Relaxed crystal structures

YZr5N8 (Pmn21), relaxed in r2SCAN:
{"group": "Pmn2_1", "cell": {"a": 3.308, "b": 9.897, "c": 11.008}, "sites": [["Zr", "2a", 0, 0.8175, 0.125], ["Zr", "2a", 0, 0.3216, 0.3784], ["Y", "2a", 0, 0.8623, 0.5925], ["Zr", "2a", 0, 0.3548, 0.9037], ["Zr", "2a", 0, 0.9782, 0.8546], ["Zr", "2a", 0, 0.4835, 0.647], ["N", "2a", 0, 0.7519, 0.7838], ["N", "2a", 0, 0.2654, 0.7182], ["N", "2a", 0, 0.0033, 0.2212], ["N", "2a", 0, 0.5101, 0.2837], ["N", "2a", 0, 0.1114, 0.483], ["N", "2a", 0, 0.6058, 0.0229], ["N", "2a", 0, 0.1486, 0.9565], ["N", "2a", 0, 0.6404, 0.5217]]}

CeZr5N8 (Pmn21), relaxed in r2SCAN:
{"group": "Pmn2_1", "cell": {"a": 3.304, "b": 9.988, "c": 11.012}, "sites": [["Zr", "2a", 0, 0.8157, 0.125], ["Zr", "2a", 0, 0.3228, 0.3748], ["Ce", "2a", 0, 0.8572, 0.5901], ["Zr", "2a", 0, 0.361, 0.8969], ["Zr", "2a", 0, 0.9737, 0.8554], ["Zr", "2a", 0, 0.4798, 0.6397], ["N", "2a", 0, 0.7585, 0.7818], ["N", "2a", 0, 0.2684, 0.7147], ["N", "2a", 0, 0.0032, 0.218], ["N", "2a", 0, 0.5063, 0.2769], ["N", "2a", 0, 0.1066, 0.4812], ["N", "2a", 0, 0.6063, 0.0141], ["N", "2a", 0, 0.1512, 0.9541], ["N", "2a", 0, 0.641, 0.5163]]}

Zr11SnN16 (Pm), relaxed in r2SCAN:
{"group": "Pm", "cell": {"a": 9.867, "b": 3.276, "c": 10.784, "beta": 90.42}, "sites": [["Zr", "1a", 0.8168, 0, 0.125], ["Zr", "1a", 0.3182, 0, 0.3702], ["Zr", "1a", 0.857, 0, 0.5936], ["Zr", "1a", 0.3527, 0, 0.9002], ["Sn", "1a", 0.9645, 0, 0.8554], ["Zr", "1a", 0.4793, 0, 0.641], ["N", "1a", 0.7551, 0, 0.774], ["N", "1a", 0.2646, 0, 0.7163], ["N", "1a", 0.0115, 0, 0.2117], ["N", "1a", 0.5107, 0, 0.2808], ["N", "1a", 0.1089, 0, 0.4781], ["N", "1a", 0.6041, 0, 0.015], ["N", "1a", 0.1419, 0, 0.961], ["N", "1a", 0.6496, 0, 0.5256], ["Zr", "1b", 0.181, 0.5, 0.622], ["Zr", "1b", 0.6725, 0.5, 0.8747], ["Zr", "1b", 0.1402, 0.5, 0.0868], ["Zr", "1b", 0.644, 0.5, 0.4047], ["Zr", "1b", 0.0194, 0.5, 0.3503], ["Zr", "1b", 0.5151, 0.5, 0.1449], ["N", "1b", 0.2431, 0.5, 0.2685], ["N", "1b", 0.7416, 0.5, 0.2253], ["N", "1b", 0.9929, 0.5, 0.7168], ["N", "1b", 0.488, 0.5, 0.7807], ["N", "1b", 0.8887, 0.5, 0.9858], ["N", "1b", 0.3961, 0.5, 0.5121], ["N", "1b", 0.8553, 0.5, 0.4716], ["N", "1b", 0.3491, 0.5, 0.0232]]}

PbZr11N16 (Pm), relaxed in r2SCAN:
{"group": "Pm", "cell": {"a": 9.886, "b": 3.289, "c": 10.842, "beta": 90.36}, "sites": [["Zr", "1a", 0.8168, 0, 0.125], ["Zr", "1a", 0.3207, 0, 0.3721], ["Zr", "1a", 0.8527, 0, 0.5906], ["Zr", "1a", 0.3555, 0, 0.9018], ["Pb", "1a", 0.9701, 0, 0.8522], ["Zr", "1a", 0.4845, 0, 0.6445], ["N", "1a", 0.7412, 0, 0.7659], ["N", "1a", 0.2634, 0, 0.7185], ["N", "1a", 0.0118, 0, 0.2128], ["N", "1a", 0.5107, 0, 0.28], ["N", "1a", 0.1121, 0, 0.4764], ["N", "1a", 0.6027, 0, 0.0139], ["N", "1a", 0.148, 0, 0.968], ["N", "1a", 0.6472, 0, 0.5217], ["Zr", "1b", 0.1869, 0.5, 0.6207], ["Zr", "1b", 0.6721, 0.5, 0.8734], ["Zr", "1b", 0.1446, 0.5, 0.0921], ["Zr", "1b", 0.6432, 0.5, 0.402], ["Zr", "1b", 0.0219, 0.5, 0.3522], ["Zr", "1b", 0.5164, 0.5, 0.1442], ["N", "1b", 0.2449, 0.5, 0.2707], ["N", "1b", 0.7395, 0.5, 0.2233], ["N", "1b", 0.9892, 0.5, 0.7034], ["N", "1b", 0.4851, 0.5, 0.7825], ["N", "1b", 0.8819, 0.5, 0.988], ["N", "1b", 0.3961, 0.5, 0.5141], ["N", "1b", 0.8537, 0.5, 0.4686], ["N", "1b", 0.3509, 0.5, 0.0243]]}

NaZr4N6 (Cmcm), relaxed in r2SCAN:
{"group": "Cmcm", "cell": {"a": 3.204, "b": 10.73, "c": 16.996}, "sites": [["Zr", "8f", 0, 0.1333, 0.0481], ["Zr", "8f", 0, 0.4013, 0.1353], ["Na", "4c", 0, 0.643, 0.25], ["N", "4c", 0, 0.3241, 0.25], ["N", "8f", 0, 0.0229, 0.1488], ["N", "8f", 0, 0.7676, 0.0759], ["N", "4b", 0, 0.5, 0]]}

Zr3TaN4 (P4/mmm), relaxed in PBEsol:
{"group": "P4/mmm", "cell": {"a": 3.187, "c": 9.002}, "sites": [["Ta", "1a", 0, 0, 0], ["Zr", "2h", 0.5, 0.5, 0.2463], ["Zr", "1b", 0, 0, 0.5], ["N", "1c", 0.5, 0.5, 0], ["N", "2g", 0, 0, 0.2462], ["N", "1d", 0.5, 0.5, 0.5]]}

Zr36In18N19 (P3m1), relaxed in r2SCAN:
{"group": "P3m1", "cell": {"a": 9.89, "c": 14.935}, "sites": [["Zr", "3d", 0.1072, 0.8928, 0.0874], ["Zr", "3d", 0.4445, 0.5555, 0.084], ["Zr", "3d", 0.7778, 0.2222, 0.0844], ["Zr", "3d", 0.1112, 0.8888, 0.4178], ["Zr", "3d", 0.4447, 0.5553, 0.418], ["Zr", "3d", 0.777, 0.223, 0.4199], ["Zr", "3d", 0.222, 0.778, 0.5857], ["Zr", "3d", 0.5551, 0.4449, 0.5861], ["Zr", "3d", 0.8892, 0.1108, 0.5858], ["Zr", "3d", 0.2226, 0.7774, 0.9182], ["Zr", "3d", 0.5559, 0.4441, 0.9169], ["Zr", "3d", 0.887, 0.113, 0.9173], ["In", "3d", 0.2224, 0.7776, 0.2516], ["In", "3d", 0.5555, 0.4445, 0.2515], ["In", "3d", 0.883, 0.117, 0.2546], ["In", "3d", 0.1116, 0.8884, 0.7519], ["In", "3d", 0.4439, 0.5561, 0.752], ["In", "3d", 0.777, 0.223, 0.751], ["N", "1a", 0, 0, 0.155], ["N", "1a", 0, 0, 0.9842], ["N", "1b", "1/3", "2/3", 0.0022], ["N", "1c", "2/3", "1/3", 0.0012], ["N", "6e", 0.3338, -0.0002, 0.0011], ["N", "1a", 0, 0, 0.5012], ["N", "1b", "1/3", "2/3", 0.5022], ["N", "1c", "2/3", "1/3", 0.5037], ["N", "6e", 0.3332, 0, 0.5022]]}

Zr36Ga18N19 (P-6m2), relaxed in r2SCAN:
{"group": "P-6m2", "cell": {"a": 9.823, "c": 13.939}, "sites": [["Zr", "2g", 0, 0, 0.1501], ["Zr", "2h", "1/3", "2/3", 0.1597], ["Zr", "2i", "2/3", "1/3", 0.1581], ["Zr", "12o", 0.3337, -0.0004, 0.1606], ["Zr", "6n", 0.1105, 0.8895, 0.3393], ["Zr", "6n", 0.4445, 0.5555, 0.3414], ["Zr", "6n", 0.7774, 0.2226, 0.3407], ["Ga", "3j", 0.1206, 0.8794, 0], ["Ga", "3j", 0.4433, 0.5567, 0], ["Ga", "3j", 0.7816, 0.2184, 0], ["Ga", "1b", 0, 0, 0.5], ["Ga", "1d", "1/3", "2/3", 0.5], ["Ga", "1f", "2/3", "1/3", 0.5], ["Ga", "6m", 0.3301, 0.0007, 0.5], ["N", "1a", 0, 0, 0], ["N", "6n", 0.2223, 0.7777, 0.2511], ["N", "6n", 0.556, 0.444, 0.2503], ["N", "6n", 0.8892, 0.1108, 0.2496]]}

Zr2CdN (P63/mmc), relaxed in PBEsol:
{"group": "P6_3/mmc", "cell": {"a": 3.283, "c": 14.643}, "sites": [["Zr", "4f", "1/3", "2/3", 0.0817], ["Cd", "2d", "1/3", "2/3", 0.75], ["N", "2a", 0, 0, 0]]}

Zr36Cd18N19 (P3m1), relaxed in r2SCAN:
{"group": "P3m1", "cell": {"a": 9.914, "c": 14.897}, "sites": [["Zr", "3d", 0.1067, 0.8933, 0.0854], ["Zr", "3d", 0.4449, 0.5551, 0.0814], ["Zr", "3d", 0.7778, 0.2222, 0.0807], ["Zr", "3d", 0.1111, 0.8889, 0.4214], ["Zr", "3d", 0.4443, 0.5557, 0.4197], ["Zr", "3d", 0.7772, 0.2228, 0.4198], ["Zr", "3d", 0.2224, 0.7776, 0.5827], ["Zr", "3d", 0.5554, 0.4446, 0.5826], ["Zr", "3d", 0.8889, 0.1111, 0.5835], ["Zr", "3d", 0.2216, 0.7784, 0.9196], ["Zr", "3d", 0.5558, 0.4442, 0.9183], ["Zr", "3d", 0.8873, 0.1127, 0.9162], ["Cd", "3d", 0.2229, 0.7771, 0.251], ["Cd", "3d", 0.556, 0.444, 0.2503], ["Cd", "3d", 0.8823, 0.1177, 0.2569], ["Cd", "3d", 0.1115, 0.8885, 0.7502], ["Cd", "3d", 0.4449, 0.5551, 0.751], ["Cd", "3d", 0.7764, 0.2236, 0.7497], ["N", "1a", 0, 0, 0.158], ["N", "1a", 0, 0, 0.9826], ["N", "1b", "1/3", "2/3", 0.002], ["N", "1c", "2/3", "1/3", 0.0013], ["N", "6e", 0.3325, -0.0009, -0.001], ["N", "1a", 0, 0, 0.5028], ["N", "1b", "1/3", "2/3", 0.5012], ["N", "1c", "2/3", "1/3", 0.5017], ["N", "6e", 0.3336, -0.0001, 0.5016]]}

Zr36Cd18N19 (P3m1), relaxed in PBEsol:
{"group": "P3m1", "cell": {"a": 9.832, "c": 14.736}, "sites": [["Zr", "3d", 0.1072, 0.8928, 0.0854], ["Zr", "3d", 0.4448, 0.5552, 0.0824], ["Zr", "3d", 0.7776, 0.2224, 0.0819], ["Zr", "3d", 0.1112, 0.8888, 0.4221], ["Zr", "3d", 0.4443, 0.5557, 0.4203], ["Zr", "3d", 0.7772, 0.2228, 0.4203], ["Zr", "3d", 0.2224, 0.7776, 0.5836], ["Zr", "3d", 0.5554, 0.4446, 0.5834], ["Zr", "3d", 0.8888, 0.1112, 0.5842], ["Zr", "3d", 0.2216, 0.7784, 0.9202], ["Zr", "3d", 0.5557, 0.4443, 0.9192], ["Zr", "3d", 0.8872, 0.1128, 0.9168], ["Cd", "3d", 0.2226, 0.7774, 0.2518], ["Cd", "3d", 0.556, 0.444, 0.2513], ["Cd", "3d", 0.8832, 0.1168, 0.258], ["Cd", "3d", 0.1114, 0.8886, 0.7509], ["Cd", "3d", 0.4447, 0.5553, 0.7517], ["Cd", "3d", 0.7764, 0.2236, 0.7505], ["N", "1a", 0, 0, 0.1596], ["N", "1a", 0, 0, 0.9842], ["N", "1b", "1/3", "2/3", 0.0024], ["N", "1c", "2/3", "1/3", 0.0019], ["N", "6e", 0.3326, -0.0005, 0.0001], ["N", "1a", 0, 0, 0.5035], ["N", "1b", "1/3", "2/3", 0.5019], ["N", "1c", "2/3", "1/3", 0.5023], ["N", "6e", 0.3337, 0, 0.5023]]}

Zr36Cd15In3N19 (P3m1), relaxed in r2SCAN:
{"group": "P3m1", "cell": {"a": 9.928, "c": 14.862}, "sites": [["Zr", "3d", 0.1064, 0.8936, 0.0854], ["Zr", "3d", 0.4451, 0.5549, 0.0818], ["Zr", "3d", 0.7779, 0.2221, 0.0803], ["Zr", "3d", 0.1109, 0.8891, 0.4211], ["Zr", "3d", 0.4449, 0.5551, 0.4189], ["Zr", "3d", 0.7772, 0.2228, 0.4198], ["Zr", "3d", 0.2224, 0.7776, 0.5821], ["Zr", "3d", 0.5553, 0.4447, 0.5825], ["Zr", "3d", 0.8887, 0.1113, 0.5832], ["Zr", "3d", 0.2222, 0.7778, 0.9196], ["Zr", "3d", 0.5557, 0.4443, 0.9178], ["Zr", "3d", 0.8873, 0.1127, 0.9161], ["In", "3d", 0.2213, 0.7787, 0.251], ["Cd", "3d", 0.5574, 0.4426, 0.25], ["Cd", "3d", 0.883, 0.117, 0.2563], ["Cd", "3d", 0.112, 0.888, 0.75], ["Cd", "3d", 0.4443, 0.5557, 0.7506], ["Cd", "3d", 0.7766, 0.2234, 0.7495], ["N", "1a", 0, 0, 0.1576], ["N", "1a", 0, 0, 0.9823], ["N", "1b", "1/3", "2/3", 0.0016], ["N", "1c", "2/3", "1/3", 0.0003], ["N", "6e", 0.3324, -0.0009, -0.0013], ["N", "1a", 0, 0, 0.5029], ["N", "1b", "1/3", "2/3", 0.5006], ["N", "1c", "2/3", "1/3", 0.5018], ["N", "6e", 0.3335, -0.0002, 0.5014]]}

Zr36Cd15In3N19 (P-6m2), relaxed in r2SCAN:
{"group": "P-6m2", "cell": {"a": 9.955, "c": 14.754}, "sites": [["Zr", "2g", 0, 0, 0.1425], ["Zr", "2h", "1/3", "2/3", 0.1685], ["Zr", "2i", "2/3", "1/3", 0.169], ["Zr", "12o", 0.335, 0.0004, 0.1701], ["Zr", "6n", 0.1096, 0.8904, 0.3292], ["Zr", "6n", 0.4447, 0.5553, 0.333], ["Zr", "6n", 0.7778, 0.2222, 0.333], ["Cd", "3j", 0.1337, 0.8663, 0], ["Cd", "3j", 0.4482, 0.5518, 0], ["Cd", "3j", 0.7791, 0.2209, 0], ["In", "1b", 0, 0, 0.5], ["In", "1d", "1/3", "2/3", 0.5], ["In", "1f", "2/3", "1/3", 0.5], ["Cd", "6m", 0.3291, -0.0016, 0.5], ["N", "1a", 0, 0, 0], ["N", "6n", 0.2223, 0.7777, 0.2505], ["N", "6n", 0.5563, 0.4437, 0.252], ["N", "6n", 0.89, 0.11, 0.2477]]}

Zr36Cd18N19 (Amm2), relaxed in r2SCAN:
{"group": "Amm2", "cell": {"a": 13.717, "b": 9.874, "c": 18.155}, "sites": [["Zr", "4c", 0.156, 0, 0.1166], ["Zr", "2b", 0.5, 0, 0.1182], ["Zr", "8f", 0.1723, 0.3357, 0.118], ["Zr", "4e", 0.5, 0.3323, 0.1172], ["Zr", "2a", 0, 0, 0.8829], ["Zr", "4c", 0.3344, 0, 0.8832], ["Zr", "4d", 0, 0.3331, 0.8816], ["Zr", "8f", 0.3329, 0.3332, 0.8837], ["Zr", "4c", 0.1674, 0, 0.2891], ["Zr", "2b", 0.5, 0, 0.2888], ["Zr", "8f", 0.1667, 0.333, 0.2884], ["Zr", "4e", 0.5, 0.3333, 0.2879], ["Zr", "2a", 0, 0, 0.7124], ["Zr", "4c", 0.3336, 0, 0.7127], ["Zr", "4d", 0, 0.336, 0.7099], ["Zr", "8f", 0.333, 0.3337, 0.7127], ["Cd", "4c", 0.1663, 0, 0.458], ["Cd", "2b", 0.5, 0, 0.4573], ["Cd", "8f", 0.1674, 0.3371, 0.4576], ["Cd", "4e", 0.5, 0.3312, 0.4574], ["Cd", "2a", 0, 0, 0.5436], ["Cd", "4c", 0.3346, 0, 0.5422], ["Cd", "4d", 0, 0.3001, 0.5384], ["Cd", "8f", 0.3335, 0.3362, 0.5434], ["N", "2a", 0, 0, 0.1257], ["N", "4c", 0.1666, 0, 0.7024], ["N", "2b", 0.5, 0, 0.7003], ["N", "8f", 0.1665, 0.3346, 0.7009], ["N", "4e", 0.5, 0.3337, 0.7016], ["N", "2a", 0, 0, 0.2979], ["N", "4c", 0.3334, 0, 0.2997], ["N", "4d", 0, 0.3362, 0.2994], ["N", "8f", 0.3338, 0.333, 0.2998]]}

Zr36Cd18N19 (Amm2), relaxed in r2SCAN:
{"group": "Amm2", "cell": {"a": 4.566, "b": 29.652, "c": 18.151}, "sites": [["Zr", "2b", 0.5, 0, 0.1166], ["Zr", "4e", 0.5, 0.1133, 0.1193], ["Zr", "4e", 0.5, 0.2228, 0.119], ["Zr", "4e", 0.5, 0.3336, 0.1183], ["Zr", "4e", 0.5, 0.4445, 0.1178], ["Zr", "2a", 0, 0, 0.8829], ["Zr", "4d", 0, 0.1108, 0.8834], ["Zr", "4d", 0, 0.222, 0.8846], ["Zr", "4d", 0, 0.3329, 0.8847], ["Zr", "4d", 0, 0.4441, 0.8834], ["Zr", "2b", 0.5, 0, 0.2917], ["Zr", "4e", 0.5, 0.1114, 0.2891], ["Zr", "4e", 0.5, 0.2222, 0.29], ["Zr", "4e", 0.5, 0.3334, 0.2891], ["Zr", "4e", 0.5, 0.4444, 0.2883], ["Zr", "2a", 0, 0, 0.7124], ["Zr", "4d", 0, 0.111, 0.7131], ["Zr", "4d", 0, 0.2221, 0.7136], ["Zr", "4d", 0, 0.3335, 0.7144], ["Zr", "4d", 0, 0.446, 0.709], ["Cd", "2b", 0.5, 0, 0.4589], ["Cd", "4e", 0.5, 0.1107, 0.4582], ["Cd", "4e", 0.5, 0.2226, 0.4591], ["Cd", "4e", 0.5, 0.3342, 0.4587], ["Cd", "4e", 0.5, 0.447, 0.4579], ["Cd", "2a", 0, 0, 0.5436], ["Cd", "4d", 0, 0.1111, 0.5436], ["Cd", "4d", 0, 0.2219, 0.5444], ["Cd", "4d", 0, 0.3293, 0.5439], ["Cd", "4d", 0, 0.4357, 0.5396], ["N", "2a", 0, 0, 0.1292], ["N", "2b", 0.5, 0, 0.7015], ["N", "4e", 0.5, 0.1111, 0.7016], ["N", "4e", 0.5, 0.222, 0.7027], ["N", "4e", 0.5, 0.3324, 0.7033], ["N", "4e", 0.5, 0.4455, 0.7016], ["N", "2a", 0, 0, 0.298], ["N", "4d", 0, 0.1112, 0.3021], ["N", "4d", 0, 0.2225, 0.3006], ["N", "4d", 0, 0.3334, 0.3004], ["N", "4d", 0, 0.4446, 0.2996]]}
